Relaxed structures: amorphous Ta56Cu26Hf18

A learned potential made each cell by melting and quenching, and DFT then relaxed it at 0 K.

A cell of the glass, with its volume free (26 Cu, 18 Hf and 56 Ta atoms), relaxed in r2SCAN:
100
Lattice="12.0279 0 0 0 12.0279 0 0 0 12.0279" pbc="T T T"
Hf 7.719 9.087 0.245
Ta 0.575 11.691 0.163
Cu 3.087 6.26 0.402
Ta 2.598 1.884 0.513
Ta 4.6 3.995 0.555
Cu 5.385 10.421 0.71
Ta 7.515 5.738 0.789
Cu 10.627 5.125 0.926
Hf 2.137 8.918 0.925
Ta 5.12 1.101 1.015
Cu 9.181 3.273 1.023
Cu 0.438 6.813 1.053
Cu 3.046 11.278 1.178
Hf 10.51 1.084 1.52
Ta 1.455 4.419 1.462
Hf 4.977 7.943 1.503
Hf 7.716 0.178 1.768
Ta 9.896 7.425 1.794
Ta 9.909 10.143 2.236
Ta 6.802 3.131 2.289
Cu 0.925 1.768 2.571
Cu 11.241 3.536 2.611
Ta 0.543 11.118 2.864
Ta 7.362 8.01 2.961
Ta 5.599 5.572 3.058
Hf 2.62 6.34 3.109
Cu 3.32 9.711 3.096
Ta 4.088 3.206 3.15
Ta 8.656 5.3 3.196
Ta 0.036 8.451 3.181
Hf 3.15 0.412 3.411
Cu 9.112 2.739 3.436
Hf 5.837 10.528 3.505
Cu 9.857 0.252 3.742
Cu 5.64 1.145 3.701
Ta 11.633 5.793 3.846
Cu 7.781 1.109 4.435
Cu 8.458 10.498 4.415
Hf 1.809 3.485 4.477
Ta 4.603 7.885 4.634
Ta 9.526 7.957 4.649
Hf 11.102 2.198 4.952
Ta 6.849 3.616 4.995
Ta 1.79 9.217 5.026
Ta 11.312 10.693 5.169
Ta 6.985 6.388 5.34
Cu 1.814 6.325 5.579
Ta 1.6 0.67 5.775
Ta 4.322 1.791 5.826
Ta 9.503 5.199 5.795
Ta 6.877 9.092 5.861
Hf 4.283 5.12 5.983
Hf 4.059 10.621 6.057
Cu 9.292 0.528 6.152
Ta 11.657 7.568 6.322
Ta 6.806 11.668 6.305
Ta 12.02 4.37 6.453
Cu 7.148 1.992 6.91
Ta 9.708 10.05 7.158
Ta 1.076 10.479 7.445
Ta 11.468 0.882 7.52
Ta 8.565 7.538 7.48
Ta 9.463 2.926 7.627
Ta 5.514 7.395 7.633
Ta 7.221 4.919 7.728
Hf 2.66 8.004 7.676
Hf 2.476 3.106 7.758
Cu 5.24 3.189 7.887
Cu 3.257 0.447 8.026
Ta 1.245 5.708 8.358
Cu 5.593 0.452 8.47
Ta 10.32 5.789 8.454
Cu 3.873 10.18 8.595
Ta 8.493 0.088 8.66
Hf 6.533 9.852 8.816
Ta 11.703 8.365 8.957
Ta 11.781 3.37 9.134
Ta 4.046 5.627 9.182
Cu 7.283 2.35 9.269
Ta 11.212 11.074 9.633
Hf 1.431 1.096 9.837
Ta 9.126 9.325 9.806
Hf 7.206 6.946 10.009
Cu 6.2 4.377 10.248
Ta 1.757 9.951 10.223
Ta 4.458 2.218 10.265
Ta 10.093 1.492 10.394
Hf 9.064 4.251 10.485
Ta 4.318 8.4 10.461
Ta 2.237 3.976 10.643
Ta 1.681 7.209 10.605
Ta 3.89 11.555 10.802
Cu 11.927 5.306 10.885
Ta 6.706 11.906 10.889
Ta 10.01 6.963 11.014
Cu 5.307 6.266 11.589
Cu 9.417 11.268 11.721
Ta 7.117 2.465 11.767
Ta 11.938 2.828 11.933
Ta 11.355 9.184 11.897

A cell of the glass, with its volume free (26 Cu, 18 Hf and 56 Ta atoms), relaxed in r2SCAN:
100
Lattice="12.0332 0 0 0 12.0332 0 0 0 12.0332" pbc="T T T"
Ta 1.31 4.491 0.123
Cu 3.712 5.301 0.312
Cu 10.911 6.002 0.343
Cu 4.653 11.641 0.306
Cu 11.589 9.382 0.475
Ta 5.945 9.217 0.64
Ta 10.317 3.484 0.662
Cu 6.128 6.567 0.705
Cu 3.823 7.598 0.777
Ta 9.81 0.757 0.936
Cu 8.166 4.869 0.921
Hf 0.613 1.914 0.984
Hf 2.634 9.891 0.987
Ta 7.194 11.928 1.036
Hf 8.63 7.378 1.1
Ta 5.723 4.134 1.472
Ta 2.761 0.477 2.013
Ta 5.428 1.607 2.093
Cu 9.872 9.797 2.11
Cu 11.063 7.639 2.264
Cu 0.32 3.947 2.478
Cu 4.225 5.911 2.522
Hf 12.013 11.411 2.548
Ta 1.437 6.309 2.644
Ta 8.176 2.733 2.748
Ta 2.998 3.408 2.705
Cu 7.531 9.933 2.66
Ta 10.144 5.187 2.987
Cu 0.883 8.927 2.962
Cu 3.16 8.249 3.138
Ta 4.952 10.826 3.106
Hf 5.844 7.875 3.17
Ta 7.402 5.544 3.394
Ta 10.731 2.117 3.546
Ta 9.297 11.733 3.744
Ta 8.743 7.911 3.925
Ta 1.238 1.621 4.191
Ta 3.968 1.171 4.415
Hf 5.518 3.646 4.373
Ta 2.25 10.812 4.463
Hf 6.844 0.802 4.612
Cu 11.096 6.865 4.714
Ta 10.862 9.526 4.671
Ta 0.724 4.727 4.829
Hf 3.577 5.932 4.941
Ta 7.061 9.758 5.301
Cu 10.201 3.947 5.431
Ta 4.255 8.797 5.372
Cu 8.903 5.905 5.569
Hf 1.326 7.857 5.676
Ta 11.785 11.848 5.744
Ta 2.946 3.261 5.801
Ta 9.345 1.522 6.044
Ta 6.377 6.861 5.983
Ta 4.837 11.266 6.095
Ta 7.577 3.742 6.241
Cu 9.275 10.896 6.327
Ta 2.42 0.649 6.837
Ta 8.922 8.226 6.781
Ta 5.298 1.912 6.968
Hf 0.047 2.681 7.126
Hf 10.963 6.157 7.301
Ta 5.084 4.642 7.395
Ta 1.71 5.196 7.357
Ta 3.642 7.231 7.539
Ta 2.488 9.951 7.618
Ta 7.211 0.075 7.739
Ta 11.459 9.635 7.705
Ta 5.868 9.191 7.877
Cu 9.743 3.803 7.952
Cu 10.059 0.254 8.174
Cu 3.008 2.809 8.328
Ta 7.962 6.038 8.277
Cu 4.669 11.577 8.548
Ta 0.521 0.094 8.778
Ta 1.105 7.453 8.75
Ta 7.552 2.797 8.86
Ta 8.655 9.964 8.86
Cu 5.564 6.727 8.959
Cu 4.996 3.078 9.535
Ta 11.836 4.935 9.794
Hf 3.127 5.24 9.858
Ta 1.273 2.58 10.065
Hf 10.406 7.818 10.108
Ta 10.536 2.241 10.158
Ta 8.486 0.343 10.344
Hf 3.885 8.687 10.28
Ta 1.105 9.631 10.257
Hf 2.944 11.945 10.334
Cu 5.784 1.029 10.363
Ta 9.087 4.911 10.431
Ta 7.295 7.902 10.448
Ta 6.302 10.606 10.351
Ta 10.827 11.008 10.514
Ta 6.307 4.989 10.645
Hf 7.52 2.545 11.81
Hf 3.76 2.564 11.828
Hf 1.204 7.296 11.916
Ta 8.681 9.956 11.859
Cu 0.815 11.729 11.889

A cell of the glass, with its volume free (26 Cu, 18 Hf and 56 Ta atoms), relaxed in r2SCAN:
100
Lattice="12.0416 0 0 0 12.0416 0 0 0 12.0416" pbc="T T T"
Cu 3.447 1.672 0.107
Ta 11.234 9.718 0.233
Ta 8.537 8.624 0.254
Cu 5.655 2.381 0.578
Ta 11.083 0.767 0.977
Ta 10.621 3.958 1.024
Hf 6.534 11.482 1.14
Ta 1.424 11.558 1.089
Cu 3.759 9.369 1.203
Cu 9.196 10.998 1.267
Ta 1.239 5.294 1.412
Ta 1.415 8.441 1.386
Ta 8.684 1.656 1.704
Ta 8.442 6.264 1.718
Ta 10.958 7.251 1.663
Ta 5.933 8.058 1.708
Ta 5.857 5.211 2.025
Ta 3.607 3.625 2.326
Ta 3.736 0.548 2.396
Ta 3.438 6.716 2.449
Ta 1.104 2.705 2.511
Ta 8.417 9.105 2.848
Cu 5.106 10.257 2.981
Hf 6.047 2.169 3.106
Ta 8.474 3.996 3.213
Hf 11.551 9.939 3.286
Cu 9.619 11.716 3.445
Ta 10.831 2.002 3.502
Ta 11.197 4.913 3.511
Ta 2.596 9.686 3.608
Cu 7.049 11.684 3.684
Ta 0.785 7.262 3.76
Ta 1.476 0.421 3.959
Ta 6.888 6.757 4.124
Cu 1.843 4.842 4.205
Ta 10.028 7.354 4.439
Cu 4.606 7.97 4.416
Cu 4.242 5.256 4.525
Cu 6.502 9.399 4.622
Ta 3.417 2.579 4.791
Cu 6.315 4.133 4.912
Ta 4.275 11.866 4.914
Hf 8.458 1.455 4.986
Hf 9.1 9.995 5.366
Ta 0.49 2.834 5.518
Cu 10.032 3.633 5.47
Ta 2.495 7.204 5.726
Cu 1.754 10.63 5.746
Cu 6.028 1.617 5.763
Ta 8.517 5.609 5.971
Ta 11.905 5.767 6.119
Cu 6.608 11.261 6.09
Hf 11.423 12.036 6.19
Ta 0.006 8.765 6.347
Hf 4.272 9.481 6.644
Cu 7.79 3.338 6.723
Ta 5.13 6.301 6.718
Ta 7.322 8.095 6.787
Hf 2.311 1.114 6.957
Cu 9.977 2.043 7.127
Hf 2.413 4.452 7.169
Cu 8.597 11.986 7.184
Ta 5.191 3.407 7.283
Ta 9.918 7.197 7.665
Ta 4.78 0.41 7.851
Ta 10.043 10.102 8.014
Hf 10.18 4.338 8.278
Ta 1.297 10.522 8.29
Ta 2.409 7.662 8.546
Ta 6.689 10.543 8.555
Hf 7.608 1.772 8.747
Hf 0.426 2.312 8.701
Hf 7.385 5.53 8.723
Cu 0.129 6.149 8.668
Cu 10.236 0.565 8.824
Ta 5.473 7.909 8.969
Ta 4.46 5.371 9.277
Ta 3.538 2.65 9.365
Ta 3.952 10.164 9.421
Ta 8.263 8.389 9.592
Ta 11.374 8.706 9.643
Cu 1.966 4.853 9.936
Ta 2.463 0.361 10.117
Cu 5.985 3.374 10.179
Ta 5.494 0.457 10.493
Cu 11.667 4.449 10.503
Ta 11.863 11.818 10.565
Hf 8.756 11.288 10.695
Ta 10.089 2.312 10.822
Ta 1.769 9.604 10.912
Ta 9.587 6.179 10.958
Hf 0.701 6.838 11.153
Ta 6.052 9.497 11.198
Ta 6.586 6.558 11.345
Cu 7.574 1.514 11.391
Ta 3.745 7.449 11.355
Hf 1.013 2.527 11.652
Hf 3.941 4.473 11.882
Hf 7.821 3.983 12.03
Cu 3.913 11.231 12

A cell of the glass, with its volume free (26 Cu, 18 Hf and 56 Ta atoms), relaxed in r2SCAN:
100
Lattice="12.0278 0 0 0 12.0278 0 0 0 12.0278" pbc="T T T"
Ta 3.678 7.769 0.272
Ta 5.264 0.898 0.706
Ta 5.471 5.479 0.709
Cu 2.983 11.497 0.881
Ta 1.883 1.9 1.111
Ta 10.511 2.605 1.093
Hf 10.664 5.626 1.13
Ta 9.842 11.036 1.062
Ta 7.746 3.823 1.237
Hf 2.409 5.184 1.199
Hf 1.107 9.715 1.178
Ta 6.255 8.049 1.395
Ta 7.024 10.773 1.952
Cu 7.971 6.163 2.217
Ta 9.073 8.523 2.209
Cu 11.637 7.815 2.305
Ta 8.6 1.14 2.382
Hf 4.031 3.234 2.532
Cu 2.064 7.55 2.513
Ta 11.703 0.556 2.593
Cu 4.321 6.709 2.823
Hf 4.283 9.733 2.776
Cu 6.188 1.759 2.917
Ta 0.377 3.717 2.9
Cu 4.038 0.591 3.027
Cu 1.899 11.535 2.99
Cu 11.248 10.001 3.222
Ta 6.097 4.945 3.614
Hf 9.722 4.64 3.751
Cu 7.792 3.028 4.003
Cu 1.386 9.399 3.976
Ta 9.218 11.182 4.244
Ta 2.554 4.961 4.335
Ta 0.288 6.397 4.267
Ta 7.148 9.078 4.303
Hf 1.791 1.829 4.512
Cu 8.02 6.667 4.52
Ta 10.641 1.918 4.615
Ta 6.174 11.643 4.584
Cu 5.618 7.097 5.04
Hf 3.128 7.83 5.05
Hf 10.024 8.334 5.092
Ta 3.263 11.207 5.138
Hf 5.025 2.33 5.354
Ta 0.451 11.381 5.548
Ta 0.036 4.122 5.75
Ta 7.966 1.344 5.874
Ta 7.373 4.668 6.046
Cu 0.587 8.296 6.023
Cu 9.743 5.655 6.12
Ta 4.554 4.932 6.251
Cu 2.49 3.389 6.606
Hf 5.175 9.607 6.595
Ta 8.054 10.499 6.773
Ta 10.32 0.309 7.074
Cu 0.353 1.901 7.057
Hf 1.894 6.057 7.136
Hf 7.438 7.604 7.115
Ta 9.617 3.102 7.238
Ta 5.809 0.273 7.348
Ta 2.16 9.766 7.313
Hf 2.861 0.831 7.409
Cu 4.482 7.231 7.372
Ta 10.874 9.773 7.45
Ta 11.111 6.931 7.673
Ta 6.847 2.931 8.033
Cu 5.872 5.569 8.363
Ta 11.468 4.415 8.593
Ta 4.353 3.182 8.664
Ta 8.555 5.522 8.763
Ta 0.712 11.614 8.813
Ta 8.314 0.826 8.936
Cu 4.051 10.918 8.971
Ta 6.783 10.171 9.175
Hf 1.8 3.058 9.252
Ta 9.154 8.241 9.345
Hf 3.505 8.308 9.41
Ta 11.146 1.798 9.62
Hf 0.388 8.69 9.629
Cu 1.168 5.955 9.658
Ta 9.98 10.827 9.922
Ta 5.622 0.98 10.009
Ta 3.697 5.57 10.345
Ta 6.159 7.43 10.342
Cu 10.773 6.247 10.448
Ta 6.517 4.336 10.517
Ta 2.932 0.704 10.595
Ta 9.415 3.78 10.714
Cu 2.25 10.185 10.854
Cu 9.517 0.968 11.426
Cu 7.468 11.746 11.444
Cu 7.445 2.091 11.487
Ta 0.307 3.888 11.506
Ta 0.199 0.088 11.644
Ta 4.113 3.161 11.64
Ta 7.975 9.289 11.633
Hf 5.022 10.221 11.593
Ta 8.323 6.419 11.688
Ta 1.001 7.073 11.923
Ta 10.643 8.603 11.887

A cell of the glass, with its volume free (26 Cu, 18 Hf and 56 Ta atoms), relaxed in r2SCAN:
100
Lattice="12.0192 0 0 0 12.0192 0 0 0 12.0192" pbc="T T T"
Ta 4.845 11.259 0.033
Ta 8.767 3.493 0.216
Cu 5.508 6.993 0.408
Ta 0.985 1.333 0.732
Cu 10.17 5.708 0.785
Ta 11.665 10.53 0.813
Hf 10.045 1.04 0.854
Ta 6.735 9.346 0.933
Cu 0.579 5.537 1.123
Ta 4.465 4.761 1.297
Ta 6.976 0.319 1.435
Ta 3.847 8.852 1.399
Cu 10.029 8.368 1.56
Ta 3.937 1.698 1.652
Hf 7.781 6.546 1.708
Ta 6.61 2.99 2.046
Cu 1.99 3.791 2.034
Ta 1.1 8.445 2.012
Ta 2.327 11.196 2.025
Hf 11.3 3.343 2.51
Hf 9.139 10.609 2.568
Cu 8.746 4.415 2.861
Ta 2.527 6.174 2.905
Ta 5.138 10.663 3.013
Ta 11.61 0.169 3.137
Hf 10.939 6.508 3.183
Ta 5.05 7.359 3.346
Cu 6.288 5.128 3.394
Cu 7.342 8.797 3.402
Ta 1.812 1.88 3.595
Hf 8.847 1.598 3.678
Ta 5.632 1.319 3.978
Ta 3.916 3.836 4.179
Cu 3.329 0.091 4.299
Ta 2.932 9.359 4.264
Hf 11.44 9.465 4.299
Cu 7.296 11.029 4.428
Cu 0.86 7.386 4.639
Ta 0.965 4.622 4.841
Hf 8.112 6.66 4.758
Ta 10.078 4.511 5.07
Ta 11.603 2.113 5.17
Hf 7.156 3.509 5.316
Cu 8.969 9.132 5.36
Ta 5.612 8.689 5.545
Ta 10.008 11.678 5.576
Hf 3.087 6.921 5.706
Ta 1.064 11.478 5.722
Hf 5.559 5.677 5.992
Ta 7.162 0.728 6.247
Ta 10.609 7.055 6.234
Hf 4.595 11.24 6.294
Ta 2.038 2.232 6.4
Ta 4.808 2.256 6.63
Ta 9.403 2.333 6.724
Cu 0.926 8.815 6.66
Cu 7.628 10.287 6.898
Cu 7.325 7.511 7.096
Cu 3.223 9.264 7.144
Cu 0.995 6.38 7.169
Ta 8.709 5.15 7.524
Hf 11.703 4.149 7.585
Ta 10.859 10.065 7.606
Ta 11.665 0.933 7.721
Hf 2.877 4.608 7.763
Cu 3.074 0.594 8.09
Ta 4.541 7.156 8.127
Cu 5.912 9.403 8.23
Ta 7.192 2.508 8.303
Cu 5.668 4.527 8.337
Ta 8.916 0.032 8.505
Ta 1.366 10.83 8.694
Ta 8.749 8.666 8.764
Ta 11.246 7.395 8.858
Hf 5.711 0.213 9.079
Cu 4.032 2.627 9.151
Cu 3.811 10.469 9.242
Ta 2.012 7.88 9.297
Ta 1.3 2.335 9.488
Ta 9.952 2.659 9.513
Ta 6.923 6.663 9.659
Cu 7.566 4.141 10.016
Ta 0.85 5.448 10.09
Ta 9.752 5.489 10.2
Cu 11.575 9.664 10.165
Cu 6.915 10.198 10.32
Ta 11.468 0.281 10.405
Ta 4.284 5.465 10.362
Hf 4.724 8.577 10.624
Ta 2.972 0.64 10.896
Ta 7.905 1.123 10.921
Hf 5.471 2.573 11.304
Ta 8.732 7.833 11.343
Hf 9.218 10.545 11.293
Ta 2.604 3.587 11.535
Ta 2.045 9.854 11.458
Ta 11.576 3.553 11.621
Ta 11.782 7.609 11.649
Cu 6.654 5.014 11.921
Ta 2.514 6.859 11.986

A cell of the glass, with its volume free (26 Cu, 18 Hf and 56 Ta atoms), relaxed in r2SCAN:
100
Lattice="12.034 0 0 0 12.034 0 0 0 12.034" pbc="T T T"
Cu 2.646 0.564 0.735
Cu 9.616 0.736 0.708
Hf 11.515 5.238 0.681
Cu 11.807 8.394 0.812
Ta 8.557 4.76 0.922
Hf 9.215 7.76 0.899
Ta 2.541 4.992 1.055
Cu 10.527 10.561 1.126
Cu 2.636 8.391 1.169
Cu 6.761 6.446 1.324
Ta 5.221 1.19 1.631
Ta 5.455 4.127 1.624
Ta 0.217 1.561 1.677
Cu 6.517 8.727 1.829
Hf 4.374 10.406 1.943
Ta 7.675 2.142 1.995
Hf 0.937 10.646 2.158
Hf 7.683 10.998 2.183
Ta 2.891 2.672 2.295
Ta 10.06 3.055 2.514
Hf 4.488 7.053 2.593
Hf 1.082 6.954 2.84
Ta 0.481 3.995 3.296
Hf 10.444 9.099 3.335
Ta 10.021 0.161 3.382
Ta 10.211 5.881 3.49
Cu 2.822 9.173 3.628
Ta 7.566 4.564 3.655
Ta 7.892 7.538 3.772
Hf 3.094 0.421 3.867
Ta 3.078 4.971 3.962
Ta 5.163 2.961 4.096
Cu 5.658 11.789 4.086
Ta 0.223 1.192 4.327
Ta 5.582 9.121 4.462
Ta 7.594 1.432 4.622
Cu 1.458 10.703 4.817
Ta 8.417 10.554 5.036
Ta 9.712 3.34 5.179
Ta 5.709 6.225 5.252
Ta 2.993 7.257 5.384
Ta 0.547 8.329 5.414
Ta 2.349 2.901 5.513
Hf 0.265 5.53 5.748
Cu 3.743 10.609 5.761
Ta 11.224 10.604 5.832
Ta 9.893 8.04 5.868
Ta 8.597 5.724 6.259
Hf 4.763 1.412 6.385
Cu 11.994 2.886 6.364
Ta 6.69 3.755 6.352
Ta 10.294 0.944 6.559
Ta 7.25 8.296 6.597
Ta 6.256 10.879 6.717
Hf 1.635 0.494 6.857
Ta 3.742 4.962 6.939
Ta 4.506 8.357 7.243
Ta 7.691 1.233 7.38
Ta 1.817 9.806 7.67
Ta 8.928 10.474 7.783
Cu 1.174 4.248 7.863
Ta 9.796 3.523 8.001
Cu 10.798 6.028 8.025
Ta 11.227 8.699 8.162
Hf 1.54 7.009 8.314
Ta 4.218 11.349 8.349
Hf 6.421 6.106 8.358
Ta 3.077 2.386 8.657
Ta 11.562 11.387 8.664
Cu 7.411 3.503 8.938
Ta 8.767 7.689 8.888
Ta 0.09 2.049 8.997
Cu 5.587 1.632 9.107
Cu 3.998 6.613 9.173
Cu 5.013 4.074 9.294
Ta 6.278 9.113 9.292
Cu 7.025 11.639 9.406
Ta 9.405 0.974 9.581
Cu 11.834 4.662 9.904
Ta 3.451 9.099 9.887
Ta 2.091 12.028 9.875
Ta 2.489 4.682 10.054
Ta 9.123 5.139 10.197
Ta 0.659 9.432 10.395
Ta 11.028 7.145 10.516
Hf 9.637 10.081 10.639
Cu 6.647 4.834 11.036
Cu 7.307 7.245 11.032
Hf 4.937 11.687 11.177
Hf 7.059 2.359 11.275
Ta 11.778 0.223 11.363
Ta 10.323 2.895 11.373
Ta 1.684 6.95 11.408
Ta 1.271 2.678 11.498
Ta 4.06 2.749 11.486
Hf 4.651 6.234 11.6
Cu 7.258 9.608 11.74
Cu 7.64 11.945 11.742
Cu 4.998 8.818 11.948
Cu 2.524 10.398 11.948
